Relaxed structures: In0.0625Al0.8125Ga0.125N/Al0.0625Ga0.9375N on GaN(0001)

Each layer is strained to the substrate's lattice, and an alloy is one quasirandom cell.

A superlattice of the two layers (Al22Ga24In2N48), relaxed in r2SCAN:
96
Lattice="6.364 0 0 -3.182 5.5114 0 0 0 30.5298" pbc="T T T"
N 4.776 0.912 0.64
N 0.009 3.678 0.635
N 3.174 3.681 0.647
N 1.59 0.922 0.687
Al -0.02 1.853 1.204
Al 3.205 1.851 1.204
Al -1.589 4.569 1.199
Al 1.591 4.594 1.224
N -0.127 1.915 3.074
N 3.312 1.912 3.082
N -1.587 4.446 3.074
N 1.589 4.593 3.143
In 1.59 0.92 3.733
Al 4.778 0.931 3.715
Al -0.011 3.668 3.725
Al 3.195 3.673 3.716
N 4.813 0.904 5.626
N -0.005 3.67 5.647
N 3.187 3.715 5.632
N 1.553 0.899 5.848
Al 1.588 4.595 6.219
Al -0.018 1.848 6.292
Ga 3.203 1.846 6.286
Al -1.589 4.574 6.285
N 1.551 4.614 8.119
N -0.015 1.842 8.19
N 3.189 1.801 8.229
N -1.559 4.596 8.173
Al 1.582 0.912 8.753
Al 4.776 0.905 8.761
Al 0.005 3.676 8.75
Ga 3.168 3.685 8.767
N 4.776 0.898 10.645
N 0.014 3.679 10.638
N 1.589 0.913 10.67
N 3.17 3.681 10.707
Al -0.017 1.845 11.209
Al 3.201 1.835 11.218
Al -1.582 4.572 11.224
Al 1.584 4.593 11.261
N -0.124 1.908 13.084
N 3.31 1.899 13.095
N -1.582 4.448 13.099
N 1.587 4.592 13.174
Al 4.779 0.931 13.738
Al -0.009 3.66 13.741
Al 3.196 3.664 13.721
In 1.589 0.918 13.771
N 3.188 3.669 15.631
N 4.814 0.941 15.657
N 0 3.626 15.659
N 1.558 0.936 15.885
Al -0.017 1.846 16.341
Ga 3.207 1.847 16.34
Ga -1.589 4.564 16.34
Ga 1.594 4.59 16.282
N -0.018 1.847 18.236
N 3.192 1.845 18.29
N -1.593 4.58 18.29
N 1.59 4.593 18.254
Ga 1.581 0.924 18.873
Ga 4.777 0.917 18.902
Ga 0.003 3.671 18.902
Ga 3.176 3.677 18.913
N 1.587 0.921 20.841
N 4.774 0.917 20.859
N 0.002 3.675 20.858
N 3.178 3.677 20.869
Ga 0.001 1.837 21.484
Ga 3.179 1.835 21.482
Ga -1.59 4.598 21.482
Ga 1.588 4.595 21.495
N 0 1.838 23.439
N 3.181 1.834 23.444
N -1.588 4.597 23.444
N 1.587 4.596 23.453
Ga 1.588 0.922 24.077
Ga 4.775 0.923 24.077
Ga -0.002 3.672 24.078
Ga 3.183 3.675 24.064
N 1.555 0.941 26.04
N 4.808 0.943 26.04
N -0.002 3.634 26.041
N 3.184 3.675 26.018
Al 0.001 1.838 26.645
Ga 3.18 1.837 26.645
Ga -1.59 4.598 26.645
Ga 1.59 4.595 26.635
N 0.003 1.837 28.546
N 3.18 1.838 28.603
N -1.591 4.598 28.603
N 1.592 4.595 28.584
Ga 1.585 0.924 29.234
Ga 4.78 0.918 29.21
Ga 0.006 3.672 29.208
Ga 3.177 3.679 29.218

A superlattice of the two layers (Al20Ga26In2N48), relaxed in r2SCAN:
96
Lattice="6.364 0 0 -3.182 5.5114 0 0 0 30.5298" pbc="T T T"
N -0.128 1.918 0.604
N 3.315 1.915 0.613
N -1.586 4.445 0.605
N 1.591 4.594 0.684
In 1.59 0.921 1.246
Al 4.78 0.932 1.237
Al -0.01 3.67 1.247
Al 3.195 3.675 1.239
N 4.814 0.906 3.144
N -0.004 3.672 3.165
N 3.188 3.717 3.151
N 1.553 0.901 3.362
Al 1.589 4.597 3.736
Al -0.016 1.849 3.807
Ga 3.203 1.847 3.8
Al -1.587 4.577 3.799
N 1.552 4.616 5.631
N -0.014 1.844 5.702
N 3.19 1.803 5.739
N -1.558 4.599 5.684
Al 1.583 0.914 6.263
Al 4.777 0.907 6.271
Al 0.006 3.679 6.259
Ga 3.168 3.687 6.275
N 0.014 3.681 8.142
N 1.59 0.916 8.178
N 4.777 0.901 8.152
N 3.17 3.683 8.21
Al -0.018 1.85 8.713
Al 3.203 1.84 8.723
Al -1.582 4.572 8.725
Al 1.584 4.594 8.764
N -0.127 1.914 10.586
N 3.312 1.906 10.597
N -1.583 4.446 10.594
N 1.587 4.592 10.671
Al 4.779 0.93 11.233
Al -0.01 3.666 11.244
Al 3.197 3.67 11.227
In 1.589 0.919 11.251
N 4.812 0.9 13.142
N 3.188 3.713 13.138
N -0.002 3.669 13.163
N 1.556 0.896 13.361
Al 1.593 4.59 13.733
Al -0.018 1.845 13.796
Ga 3.205 1.848 13.797
Al -1.591 4.568 13.792
N 1.59 4.589 15.641
N -0.017 1.841 15.68
N 3.19 1.84 15.735
N -1.594 4.572 15.679
Ga 1.58 0.909 16.299
Ga 4.776 0.905 16.327
Ga 0.003 3.674 16.316
Ga 3.174 3.68 16.329
N 1.587 0.914 18.261
N 4.773 0.911 18.278
N 0.002 3.675 18.271
N 3.177 3.677 18.282
Ga 0 1.835 18.894
Ga 3.178 1.832 18.893
Ga -1.59 4.593 18.899
Ga 1.587 4.591 18.912
N 0 1.837 20.847
N 3.18 1.833 20.853
N -1.589 4.594 20.856
N 1.587 4.593 20.866
Ga 1.587 0.92 21.485
Ga 4.775 0.922 21.486
Ga -0.002 3.669 21.488
Ga 3.183 3.672 21.475
N 1.555 0.941 23.445
N 4.809 0.943 23.446
N -0.002 3.633 23.448
N 3.184 3.674 23.425
Al 0.001 1.837 24.05
Ga 1.59 4.595 24.04
Ga 3.18 1.836 24.051
Ga -1.59 4.597 24.051
N 0.004 1.837 25.949
N 3.18 1.838 26.005
N -1.591 4.598 26.005
N 1.592 4.595 25.987
Ga 1.586 0.924 26.635
Ga 4.78 0.919 26.608
Ga 0.006 3.672 26.605
Ga 3.178 3.679 26.617
N 1.591 0.923 28.607
N 4.777 0.911 28.56
N 0.012 3.68 28.555
N 3.174 3.682 28.567
Ga -0.019 1.853 29.195
Ga 3.205 1.851 29.195
Ga -1.587 4.571 29.191
Ga 1.591 4.595 29.224
